Relaxed structures: Ccce AuSn4(001) on I4/mmm Bi2O2Se(112)

2 cells of AuSn4(001) on 2 of Bi2O2Se(112), with [1-10] along [11-1]; the film is strained by +0.2% and −4.7% in the plane and +2.5% along its normal. The learned potential PET-MAD placed the film on the substrate, for up to three pairs of terminations. DFT then relaxed up to 6 Å on each side of the interface, with the rest of the substrate held and the rest of the film rigid, and the same atoms of each slab alone.

The interface (8 Au, 36 Bi, 36 O, 18 Se and 32 Sn atoms), relaxed in r2SCAN+rVV10:
130
Lattice="0 6.7008 0 -10.987 0 0 0 0 48" pbc="T T F"
Bi -8.242 0.804 6.676
Bi -2.749 0.804 6.676
Se -5.501 2.231 7.037
Se -0.007 2.231 7.037
O -9.552 5.794 7.014
O -6.933 5.794 7.013
O -4.059 5.794 7.014
O -1.439 5.794 7.013
Bi -8.243 4.15 7.648
Bi -2.75 4.15 7.648
Bi -5.495 6.309 8.6
Bi -0.002 6.309 8.6
Se -8.241 1.183 9.401
Se -2.748 1.183 9.401
O -9.591 4.517 9.419
O -6.894 4.517 9.416
O -4.098 4.517 9.419
O -1.4 4.517 9.416
Bi -5.492 2.854 10.103
Bi 0.001 2.854 10.103
Bi -8.24 5.119 11.198
Bi -2.747 5.119 11.198
Se -5.494 0.055 11.934
Se 0 0.055 11.934
O -9.614 3.405 11.934
O -6.867 3.405 11.934
O -4.12 3.405 11.934
O -1.373 3.405 11.934
Bi -8.24 1.692 12.669
Bi -2.747 1.692 12.669
Bi -5.494 3.993 13.703
Bi 0 3.993 13.703
O -9.614 2.279 14.439
O -6.867 2.279 14.439
O -4.12 2.279 14.439
O -1.373 2.279 14.439
Se -8.24 5.63 14.439
Se -2.747 5.63 14.439
Bi -5.494 0.566 15.175
Bi 0 0.566 15.175
Bi -8.24 2.867 16.209
Bi -2.747 2.867 16.209
O -9.614 1.153 16.944
O -6.867 1.153 16.944
O -4.12 1.153 16.944
O -1.373 1.153 16.944
Se -5.494 4.504 16.944
Se 0 4.504 16.944
Bi -8.24 6.141 17.68
Bi -2.747 6.141 17.68
Bi -5.494 1.741 18.714
Bi 0 1.741 18.714
O -9.614 0.027 19.45
O -6.867 0.027 19.45
O -4.12 0.027 19.45
O -1.373 0.027 19.45
Se -8.24 3.378 19.45
Se -2.747 3.378 19.45
Bi -5.494 5.015 20.186
Bi 0 5.015 20.186
Bi -8.24 0.615 21.22
Bi -2.747 0.615 21.22
Se -5.494 2.252 21.955
Se 0 2.252 21.955
O -9.614 5.602 21.955
O -6.867 5.602 21.955
O -4.12 5.602 21.955
O -1.373 5.602 21.955
Bi -8.246 3.91 22.697
Bi -2.728 3.858 22.718
Bi -5.452 6.215 23.674
Bi -0.035 6.231 23.676
Se -2.762 1.085 24.359
Se -8.233 1.129 24.464
O -4.119 4.45 24.483
O -9.568 4.546 24.47
O -6.876 4.501 24.493
O -1.367 4.466 24.476
Bi -5.606 2.781 25.234
Bi -10.861 2.805 25.298
Bi -2.74 4.922 26.212
Bi -8.26 5.166 26.201
Se -0.052 0.139 26.829
O -4.123 3.261 27.003
O -6.88 3.399 26.989
O -9.676 3.557 26.99
Se -5.367 6.503 26.965
O -1.368 3.277 27.075
Bi -2.711 1.505 27.423
Bi -8.214 1.857 28.218
Sn -5.582 3.831 28.693
Sn -10.871 3.598 28.864
Sn -5.428 0.912 29.429
Sn -0.251 6.414 29.48
Au -2.796 0.449 30.264
Au -8.305 3.628 30.361
Sn -7.149 5.981 31.139
Sn -3.88 4.755 31.218
Sn -1.69 2.788 31.254
Sn -9.38 1.148 31.357
Sn -4.412 1.118 32.55
Sn -9.95 4.406 32.5
Sn -6.66 2.962 32.574
Sn -1.235 6.289 32.587
Au -0.111 2.012 33.536
Au -5.589 5.414 33.496
Sn -8.482 1.858 34.67
Sn -2.714 2.193 34.665
Sn -2.989 5.208 34.67
Sn -8.208 5.544 34.665
Sn -0.238 0.183 35.769
Sn -5.458 0.521 35.768
Sn -5.732 3.534 35.769
Sn -10.951 3.871 35.768
Au -2.851 0.347 36.912
Au -8.345 3.698 36.912
Sn -9.404 1.309 37.916
Sn -1.78 2.733 37.907
Sn -3.91 4.66 37.916
Sn -7.274 6.083 37.907
Sn -4.399 1.139 39.255
Sn -6.79 2.902 39.259
Sn -9.893 4.49 39.255
Sn -1.296 6.253 39.259
Au -0.104 2.022 39.96
Au -5.598 5.372 39.96
Sn -2.455 1.98 41.34
Sn -8.737 2.057 41.336
Sn -7.948 5.33 41.34
Sn -3.244 5.408 41.336

The strained slab of Ccce AuSn4(001) alone (8 Au and 32 Sn atoms), relaxed in r2SCAN+rVV10:
40
Lattice="0 6.7008 0 -10.987 0 0 0 0 25.6" pbc="T T F"
Sn -5.2 0.214 6.623
Sn -0.523 0.455 6.621
Sn -10.694 3.565 6.623
Sn -6.016 3.805 6.621
Au -2.861 0.334 8.016
Au -8.355 3.685 8.016
Sn -9.572 1.237 8.725
Sn -1.646 2.784 8.724
Sn -4.078 4.587 8.725
Sn -7.14 6.134 8.724
Sn -4.563 1.002 10.064
Sn -6.657 3.021 10.068
Sn -10.057 4.352 10.064
Sn -1.163 6.371 10.068
Au -0.116 2.012 11.159
Au -5.609 5.362 11.159
Sn -2.726 2.18 12.245
Sn -8.22 5.531 12.245
Sn -8.494 1.845 12.251
Sn -3 5.195 12.251
Sn -0.25 0.171 13.349
Sn -5.47 0.508 13.348
Sn -5.744 3.521 13.349
Sn -10.963 3.858 13.348
Au -2.863 0.334 14.492
Au -8.357 3.685 14.492
Sn -9.416 1.296 15.497
Sn -1.792 2.72 15.488
Sn -3.922 4.647 15.497
Sn -7.285 6.07 15.488
Sn -4.411 1.126 16.836
Sn -6.801 2.889 16.84
Sn -9.904 4.477 16.836
Sn -1.308 6.24 16.84
Au -0.116 2.009 17.541
Au -5.61 5.359 17.541
Sn -8.749 2.044 18.917
Sn -2.467 1.967 18.92
Sn -7.96 5.317 18.92
Sn -3.255 5.395 18.917
